Relaxed structures from a DFT study of HCOOH adsorbed on Mo(111)

They can include metastable forms and reference structures, such as a clean host or a free molecule. Learned potentials proposed many of the starting structures, and made any amorphous part.

A slab (CH2Mo84O2), relaxed in rev-vdW-DF2 with the first 42 atoms held:
89
Lattice="11.7814 0 0 -5.8907 10.203 0 0 0 25" pbc="T T F"
Mo 9.257 0.486 6
Mo 1.683 1.943 6
Mo 5.891 3.401 6
Mo -1.683 4.859 6
Mo 2.525 6.316 6
Mo 6.732 7.774 6
Mo -0.841 9.231 6
Mo 6.732 0.972 6.909
Mo -0.841 2.429 6.909
Mo 3.366 3.887 6.909
Mo 7.574 5.344 6.909
Mo 0 6.802 6.909
Mo 4.208 8.26 6.909
Mo -3.366 9.717 6.909
Mo 0 0 7.818
Mo 4.208 1.458 7.818
Mo 8.415 2.915 7.818
Mo 0.842 4.373 7.818
Mo 5.049 5.83 7.818
Mo -2.525 7.288 7.818
Mo 1.683 8.745 7.818
Mo 9.257 0.486 8.727
Mo 1.683 1.943 8.727
Mo 5.891 3.401 8.727
Mo -1.683 4.859 8.727
Mo 2.525 6.316 8.727
Mo 6.732 7.774 8.727
Mo -0.841 9.231 8.727
Mo 6.732 0.972 9.636
Mo -0.841 2.429 9.636
Mo 3.366 3.887 9.636
Mo 7.574 5.344 9.636
Mo 0 6.802 9.636
Mo 4.208 8.26 9.636
Mo -3.366 9.717 9.636
Mo 0 0 10.545
Mo 4.208 1.458 10.545
Mo 8.415 2.915 10.545
Mo 0.842 4.373 10.545
Mo 5.049 5.83 10.545
Mo -2.525 7.288 10.545
Mo 1.683 8.745 10.545
Mo 9.255 0.484 11.465
Mo 1.683 1.946 11.464
Mo 5.887 3.403 11.465
Mo -1.682 4.86 11.465
Mo 2.523 6.315 11.466
Mo 6.734 7.772 11.466
Mo -0.842 9.235 11.465
Mo 6.723 0.967 12.399
Mo -0.842 2.424 12.393
Mo 3.355 3.891 12.382
Mo 7.568 5.341 12.398
Mo -0.001 6.797 12.393
Mo 4.205 8.25 12.401
Mo -3.361 9.717 12.399
Mo 4.194 1.48 13.304
Mo 8.415 2.908 13.289
Mo 0.858 4.372 13.31
Mo 5.035 5.821 13.296
Mo -2.528 7.289 13.29
Mo 1.681 8.756 13.298
Mo 5.88 10.187 13.294
Mo 1.672 1.936 14.235
Mo 5.874 3.407 14.242
Mo 9.248 0.49 14.285
Mo -1.678 4.857 14.273
Mo 2.525 6.319 14.258
Mo 6.722 7.77 14.261
Mo -0.849 9.234 14.277
Mo 6.693 0.985 15.04
Mo -0.828 2.415 15.017
Mo 7.565 5.337 15.012
Mo 0 6.808 15.018
Mo 4.201 8.229 15.032
Mo -3.357 9.733 15.023
Mo 3.368 3.896 15.125
Mo 8.432 2.917 15.727
Mo -2.533 7.285 15.737
Mo 1.665 8.751 15.745
Mo 5.878 10.187 15.74
Mo 4.221 1.444 15.813
Mo 0.735 4.389 15.761
Mo 5.029 5.809 15.837
O 3.581 3.042 17.118
H 5.946 3.764 17.161
C 4.051 4.314 17.34
O 5.432 4.438 17.696
H 3.478 4.842 18.116

A slab (CH2Mo84O2), relaxed in rev-vdW-DF2 with the first 42 atoms held:
89
Lattice="11.7814 0 0 -5.8907 10.203 0 0 0 25" pbc="T T F"
Mo 9.257 0.486 6
Mo 1.683 1.943 6
Mo 5.891 3.401 6
Mo -1.683 4.859 6
Mo 2.525 6.316 6
Mo 6.732 7.774 6
Mo -0.841 9.231 6
Mo 6.732 0.972 6.909
Mo -0.841 2.429 6.909
Mo 3.366 3.887 6.909
Mo 7.574 5.344 6.909
Mo 0 6.802 6.909
Mo 4.208 8.26 6.909
Mo -3.366 9.717 6.909
Mo 0 0 7.818
Mo 4.208 1.458 7.818
Mo 8.415 2.915 7.818
Mo 0.842 4.373 7.818
Mo 5.049 5.83 7.818
Mo -2.525 7.288 7.818
Mo 1.683 8.745 7.818
Mo 9.257 0.486 8.727
Mo 1.683 1.943 8.727
Mo 5.891 3.401 8.727
Mo -1.683 4.859 8.727
Mo 2.525 6.316 8.727
Mo 6.732 7.774 8.727
Mo -0.841 9.231 8.727
Mo 6.732 0.972 9.636
Mo -0.841 2.429 9.636
Mo 3.366 3.887 9.636
Mo 7.574 5.344 9.636
Mo 0 6.802 9.636
Mo 4.208 8.26 9.636
Mo -3.366 9.717 9.636
Mo 0 0 10.545
Mo 4.208 1.458 10.545
Mo 8.415 2.915 10.545
Mo 0.842 4.373 10.545
Mo 5.049 5.83 10.545
Mo -2.525 7.288 10.545
Mo 1.683 8.745 10.545
Mo 9.256 0.484 11.469
Mo 1.683 1.946 11.472
Mo 5.89 3.397 11.46
Mo -1.683 4.861 11.462
Mo 2.522 6.315 11.467
Mo 6.737 7.779 11.463
Mo -0.839 9.232 11.47
Mo 7.574 5.339 12.319
Mo 6.736 0.971 12.397
Mo -0.85 2.424 12.405
Mo 3.368 3.887 12.402
Mo -0.004 6.798 12.403
Mo 4.205 8.246 12.403
Mo -3.368 9.71 12.401
Mo 11.767 -0.001 13.298
Mo 4.203 1.456 13.295
Mo 8.404 2.931 13.276
Mo 0.839 4.365 13.299
Mo 5.063 5.826 13.251
Mo -2.537 7.277 13.297
Mo 1.681 8.744 13.296
Mo 5.888 3.423 14.244
Mo 9.24 0.51 14.285
Mo 1.672 1.935 14.287
Mo -1.704 4.84 14.267
Mo 2.552 6.304 14.287
Mo 6.699 7.745 14.257
Mo -0.859 9.218 14.293
Mo 6.74 0.994 15.027
Mo -0.879 2.431 15.038
Mo 3.386 3.905 15.027
Mo 7.571 5.347 15.025
Mo -0.01 6.787 15.019
Mo 4.203 8.227 15.03
Mo -3.385 9.699 15.021
Mo 11.77 -0.001 15.737
Mo 4.197 1.437 15.732
Mo 0.835 4.371 15.738
Mo 1.67 8.742 15.736
Mo 8.377 2.886 15.838
Mo -2.514 7.311 15.763
Mo 5.069 5.799 15.889
C 7.298 5.316 17.259
O 5.982 5.47 17.618
O 7.743 3.918 17.674
H 7.944 5.979 17.881
H 6.972 3.536 18.145

A slab (CH2Mo84O2), relaxed in rev-vdW-DF2 with the first 42 atoms held:
89
Lattice="11.7814 0 0 -5.8907 10.203 0 0 0 25" pbc="T T F"
Mo 9.257 0.486 6
Mo 1.683 1.943 6
Mo 5.891 3.401 6
Mo -1.683 4.859 6
Mo 2.525 6.316 6
Mo 6.732 7.774 6
Mo -0.841 9.231 6
Mo 6.732 0.972 6.909
Mo -0.841 2.429 6.909
Mo 3.366 3.887 6.909
Mo 7.574 5.344 6.909
Mo 0 6.802 6.909
Mo 4.208 8.26 6.909
Mo -3.366 9.717 6.909
Mo 0 0 7.818
Mo 4.208 1.458 7.818
Mo 8.415 2.915 7.818
Mo 0.842 4.373 7.818
Mo 5.049 5.83 7.818
Mo -2.525 7.288 7.818
Mo 1.683 8.745 7.818
Mo 9.257 0.486 8.727
Mo 1.683 1.943 8.727
Mo 5.891 3.401 8.727
Mo -1.683 4.859 8.727
Mo 2.525 6.316 8.727
Mo 6.732 7.774 8.727
Mo -0.841 9.231 8.727
Mo 6.732 0.972 9.636
Mo -0.841 2.429 9.636
Mo 3.366 3.887 9.636
Mo 7.574 5.344 9.636
Mo 0 6.802 9.636
Mo 4.208 8.26 9.636
Mo -3.366 9.717 9.636
Mo 0 0 10.545
Mo 4.208 1.458 10.545
Mo 8.415 2.915 10.545
Mo 0.842 4.373 10.545
Mo 5.049 5.83 10.545
Mo -2.525 7.288 10.545
Mo 1.683 8.745 10.545
Mo 9.258 0.484 11.467
Mo 1.682 1.944 11.472
Mo 5.883 3.402 11.462
Mo -1.679 4.861 11.458
Mo 2.523 6.317 11.468
Mo 6.729 7.774 11.465
Mo -0.837 9.232 11.468
Mo 7.571 5.341 12.317
Mo 6.738 0.971 12.405
Mo -0.849 2.424 12.401
Mo 3.366 3.884 12.402
Mo -0.007 6.801 12.397
Mo 4.206 8.251 12.404
Mo -3.366 9.706 12.405
Mo 8.404 2.93 13.248
Mo -0.002 0.004 13.299
Mo 4.205 1.448 13.298
Mo 0.837 4.371 13.295
Mo 5.057 5.825 13.299
Mo -2.542 7.271 13.278
Mo 1.678 8.745 13.297
Mo -1.716 4.846 14.241
Mo 9.238 0.517 14.29
Mo 1.682 1.943 14.289
Mo 5.915 3.387 14.26
Mo 2.532 6.31 14.294
Mo 6.743 7.764 14.269
Mo -0.871 9.206 14.28
Mo 6.746 0.983 15.03
Mo -0.882 2.438 15.026
Mo 3.378 3.88 15.025
Mo 7.558 5.337 15.025
Mo -0.039 6.798 15.024
Mo 4.212 8.259 15.022
Mo -3.362 9.683 15.036
Mo 4.192 1.448 15.739
Mo 0.845 4.377 15.732
Mo 1.675 8.734 15.736
Mo 5.879 10.199 15.737
Mo 5.01 5.829 15.765
Mo -2.502 7.271 15.836
Mo 8.412 2.95 15.888
C 7.702 5.12 17.258
O 8.235 3.905 17.616
O -3.103 6.213 17.67
H 6.803 5.339 17.882
H -2.395 5.754 18.17

A slab (CH2Mo84O2), relaxed in rev-vdW-DF2 with the first 42 atoms held:
89
Lattice="11.7814 0 0 -5.8907 10.203 0 0 0 25" pbc="T T F"
Mo 9.257 0.486 6
Mo 1.683 1.943 6
Mo 5.891 3.401 6
Mo -1.683 4.859 6
Mo 2.525 6.316 6
Mo 6.732 7.774 6
Mo -0.841 9.231 6
Mo 6.732 0.972 6.909
Mo -0.841 2.429 6.909
Mo 3.366 3.887 6.909
Mo 7.574 5.344 6.909
Mo 0 6.802 6.909
Mo 4.208 8.26 6.909
Mo -3.366 9.717 6.909
Mo 0 0 7.818
Mo 4.208 1.458 7.818
Mo 8.415 2.915 7.818
Mo 0.842 4.373 7.818
Mo 5.049 5.83 7.818
Mo -2.525 7.288 7.818
Mo 1.683 8.745 7.818
Mo 9.257 0.486 8.727
Mo 1.683 1.943 8.727
Mo 5.891 3.401 8.727
Mo -1.683 4.859 8.727
Mo 2.525 6.316 8.727
Mo 6.732 7.774 8.727
Mo -0.841 9.231 8.727
Mo 6.732 0.972 9.636
Mo -0.841 2.429 9.636
Mo 3.366 3.887 9.636
Mo 7.574 5.344 9.636
Mo 0 6.802 9.636
Mo 4.208 8.26 9.636
Mo -3.366 9.717 9.636
Mo 0 0 10.545
Mo 4.208 1.458 10.545
Mo 8.415 2.915 10.545
Mo 0.842 4.373 10.545
Mo 5.049 5.83 10.545
Mo -2.525 7.288 10.545
Mo 1.683 8.745 10.545
Mo 9.256 0.485 11.464
Mo 1.684 1.941 11.465
Mo 5.893 3.403 11.468
Mo -1.684 4.858 11.469
Mo 2.522 6.314 11.467
Mo 6.733 7.774 11.462
Mo -0.84 9.233 11.46
Mo 6.728 0.971 12.394
Mo -0.845 2.415 12.399
Mo 3.365 3.878 12.404
Mo 7.58 5.342 12.399
Mo -0.006 6.796 12.394
Mo 4.208 8.258 12.398
Mo -3.366 9.709 12.361
Mo 4.198 1.45 13.298
Mo 8.41 2.916 13.296
Mo 0.828 4.377 13.3
Mo 5.04 5.824 13.296
Mo -2.536 7.308 13.3
Mo 1.686 8.736 13.296
Mo -5.881 10.198 13.299
Mo 6.737 7.76 14.22
Mo -0.851 9.214 14.229
Mo 9.242 0.484 14.275
Mo 1.664 1.941 14.254
Mo 5.881 3.403 14.279
Mo -1.703 4.874 14.283
Mo 2.521 6.306 14.285
Mo 6.704 0.96 15.023
Mo -0.848 2.397 15.032
Mo 3.358 3.858 15.033
Mo 7.579 5.362 15.031
Mo -0.027 6.812 15.035
Mo 4.23 8.272 15.021
Mo -3.378 9.76 15.079
Mo 8.396 2.908 15.741
Mo 0.824 4.365 15.738
Mo 5.04 5.816 15.74
Mo 1.689 8.736 15.738
Mo 4.195 1.425 15.777
Mo -2.483 7.265 15.823
Mo 5.862 10.202 15.812
O -4.265 9.623 17.062
C -2.956 9.987 17.268
H -1.28 8.931 17.487
O -2.239 8.744 17.64
H 3.045 0.514 18.095

A slab (CH2Mo84O2), relaxed in rev-vdW-DF2 with the first 42 atoms held:
89
Lattice="11.7814 0 0 -5.8907 10.203 0 0 0 25" pbc="T T F"
Mo 9.257 0.486 6
Mo 1.683 1.943 6
Mo 5.891 3.401 6
Mo -1.683 4.859 6
Mo 2.525 6.316 6
Mo 6.732 7.774 6
Mo -0.841 9.231 6
Mo 6.732 0.972 6.909
Mo -0.841 2.429 6.909
Mo 3.366 3.887 6.909
Mo 7.574 5.344 6.909
Mo 0 6.802 6.909
Mo 4.208 8.26 6.909
Mo -3.366 9.717 6.909
Mo 0 0 7.818
Mo 4.208 1.458 7.818
Mo 8.415 2.915 7.818
Mo 0.842 4.373 7.818
Mo 5.049 5.83 7.818
Mo -2.525 7.288 7.818
Mo 1.683 8.745 7.818
Mo 9.257 0.486 8.727
Mo 1.683 1.943 8.727
Mo 5.891 3.401 8.727
Mo -1.683 4.859 8.727
Mo 2.525 6.316 8.727
Mo 6.732 7.774 8.727
Mo -0.841 9.231 8.727
Mo 6.732 0.972 9.636
Mo -0.841 2.429 9.636
Mo 3.366 3.887 9.636
Mo 7.574 5.344 9.636
Mo 0 6.802 9.636
Mo 4.208 8.26 9.636
Mo -3.366 9.717 9.636
Mo 0 0 10.545
Mo 4.208 1.458 10.545
Mo 8.415 2.915 10.545
Mo 0.842 4.373 10.545
Mo 5.049 5.83 10.545
Mo -2.525 7.288 10.545
Mo 1.683 8.745 10.545
Mo 9.256 0.486 11.468
Mo 1.683 1.943 11.466
Mo 5.888 3.4 11.465
Mo -1.68 4.859 11.463
Mo 2.525 6.316 11.468
Mo 6.732 7.775 11.465
Mo -0.838 9.232 11.463
Mo 6.743 0.966 12.373
Mo -0.848 2.425 12.4
Mo 3.363 3.874 12.4
Mo 7.574 5.338 12.391
Mo 0.002 6.797 12.39
Mo 4.202 8.26 12.402
Mo -3.368 9.718 12.4
Mo 11.779 0.001 13.297
Mo 4.226 1.45 13.305
Mo 8.404 2.907 13.284
Mo 0.845 4.37 13.292
Mo 5.041 5.835 13.296
Mo -2.543 7.285 13.289
Mo 1.677 8.761 13.302
Mo 5.883 3.401 14.225
Mo -0.855 9.227 14.227
Mo 9.241 0.51 14.293
Mo 1.678 1.945 14.278
Mo -1.696 4.856 14.261
Mo 2.518 6.323 14.291
Mo 6.717 7.779 14.284
Mo -0.849 2.444 15.031
Mo 3.376 3.85 15.031
Mo 7.564 5.321 15.018
Mo -0.025 6.803 15.006
Mo 4.194 8.277 15.034
Mo -3.347 9.733 15.029
Mo 6.741 0.981 15.081
Mo 0.841 4.374 15.741
Mo 5.031 5.833 15.736
Mo -2.535 7.275 15.736
Mo 5.892 10.19 15.741
Mo 4.205 1.432 15.807
Mo 1.685 8.664 15.756
Mo 8.427 2.961 15.852
O 5.995 1.014 17.096
C 6.882 2.058 17.226
H 8.464 0.933 17.621
H 6.436 2.959 17.681
O 8.089 1.786 17.956
